Relaxed structures: β-In0.25Ga1.75O3/β-Ga2O3 on β-Al0.5In0.5GaO3(010)

Each layer is strained to the substrate's lattice, and an alloy is one ordered cell. In a superlattice, the layers' middles were held while the interfaces relaxed.

A superlattice of the two layers (Ga53In3O84), relaxed in r2SCAN:
140
Lattice="5.867 0 0 -2.7913 12.1905 0 0 0 21.2971" pbc="T T T"
Ga 3.05 4.164 0.028
O 0.144 6.092 -0.002
O 4.343 0.034 1.489
Ga 1.414 1.911 1.484
O 1.632 3.974 1.496
O 4.286 4.137 1.517
Ga 0.05 5.012 1.493
Ga 3.024 7.193 1.483
O -1.213 8.072 1.491
O 1.442 8.224 1.492
Ga 1.661 10.262 1.488
O -1.273 12.134 1.484
Ga 4.42 1.091 2.997
O 0.189 1.962 2.996
O 2.835 2.12 2.997
Ga 3.053 4.168 3.013
O 0.124 6.058 3.006
O 2.95 6.142 2.997
Ga 0.019 8.027 3.002
O 0.239 10.066 3.003
O 2.888 10.223 3
Ga -1.345 11.092 3.001
O 4.348 0.041 4.51
Ga 1.417 1.928 4.51
O 1.636 3.973 4.51
O 4.286 4.122 4.51
Ga 0.051 4.996 4.51
Ga 3.025 7.194 4.51
O -1.211 8.069 4.51
O 1.439 8.217 4.51
Ga 1.658 10.263 4.51
O -1.273 12.15 4.51
Ga 4.421 1.099 6.014
O 0.185 1.973 6.014
O 2.835 2.122 6.014
Ga 3.054 4.168 6.014
O 0.123 6.054 6.014
O 2.953 6.136 6.014
Ga 0.022 8.023 6.014
O 0.241 10.068 6.014
O 2.891 10.217 6.014
Ga -1.345 11.092 6.014
O 4.345 0.036 7.517
Ga 1.414 1.911 7.525
O 1.635 3.974 7.513
O 4.291 4.13 7.496
Ga 0.052 5.008 7.522
Ga 3.025 7.194 7.524
O -1.214 8.075 7.517
O 1.442 8.223 7.516
Ga 1.66 10.264 7.52
O -1.274 12.137 7.525
Ga 4.405 1.08 9.033
O 0.181 1.923 9.026
O 2.826 2.104 9.025
Ga 3.05 4.163 8.977
O 0.146 6.095 9.007
Ga 0.026 8.05 9.019
O 0.241 10.073 9.021
O 2.886 10.207 9.034
Ga -1.351 11.08 9.032
O 2.962 6.157 9.05
O 1.587 3.943 10.442
O 4.364 4.107 10.387
O 4.338 0.018 10.54
Ga 1.376 1.878 10.546
Ga 0.07 5.042 10.508
Ga 3.041 7.263 10.534
O -1.184 8.101 10.541
O 1.44 8.244 10.54
Ga 1.659 10.261 10.55
O -1.291 12.111 10.553
In 3.06 4.175 12.023
O 0.155 6.075 12.048
Ga 4.387 1.027 12.075
O 0.149 1.906 12.068
O 2.773 1.991 12.071
O 2.988 6.302 12.094
Ga 0.038 8.055 12.062
O 0.245 10.077 12.063
O 2.882 10.2 12.076
Ga -1.353 11.071 12.075
O 4.331 0.001 13.603
Ga 1.34 1.85 13.61
O 1.543 3.913 13.591
O 4.439 4.09 13.586
Ga 0.09 5.081 13.606
Ga 3.059 7.335 13.61
O -1.152 8.13 13.602
O 1.439 8.267 13.602
Ga 1.659 10.26 13.604
O -1.308 12.088 13.609
Ga 4.37 1.013 15.141
O 0.143 1.862 15.141
O 2.762 1.978 15.141
In 3.047 4.173 15.141
O 0.185 6.117 15.141
O 3.005 6.322 15.141
Ga 0.046 8.082 15.141
O 0.248 10.085 15.141
O 2.879 10.192 15.141
Ga -1.358 11.063 15.141
O 4.328 -0.001 16.68
Ga 1.333 1.835 16.68
O 1.533 3.912 16.68
O 4.444 4.099 16.68
Ga 0.089 5.094 16.68
Ga 3.061 7.334 16.68
O -1.153 8.135 16.68
O 1.443 8.272 16.68
Ga 1.661 10.263 16.68
O -1.31 12.077 16.68
Ga 4.384 1.019 18.216
O 0.147 1.898 18.223
O 2.772 1.988 18.215
O 0.153 6.077 18.245
O 2.988 6.3 18.196
Ga 0.036 8.058 18.23
O 0.244 10.075 18.23
O 2.878 10.203 18.217
Ga -1.354 11.068 18.221
In 3.06 4.17 18.257
Ga 1.659 10.258 19.748
O -1.291 12.11 19.744
O 4.335 0.016 19.757
Ga 1.374 1.879 19.751
O 1.587 3.941 19.848
Ga 0.069 5.042 19.789
Ga 3.04 7.257 19.762
O -1.185 8.098 19.755
O 1.44 8.244 19.755
O 4.358 4.113 19.903
Ga 4.403 1.077 21.267
O 0.182 1.918 21.274
O 2.827 2.106 21.274
O 2.959 6.157 21.25
Ga 0.024 8.047 21.281
O 0.24 10.07 21.279
O 2.884 10.208 21.267
Ga -1.352 11.081 21.27
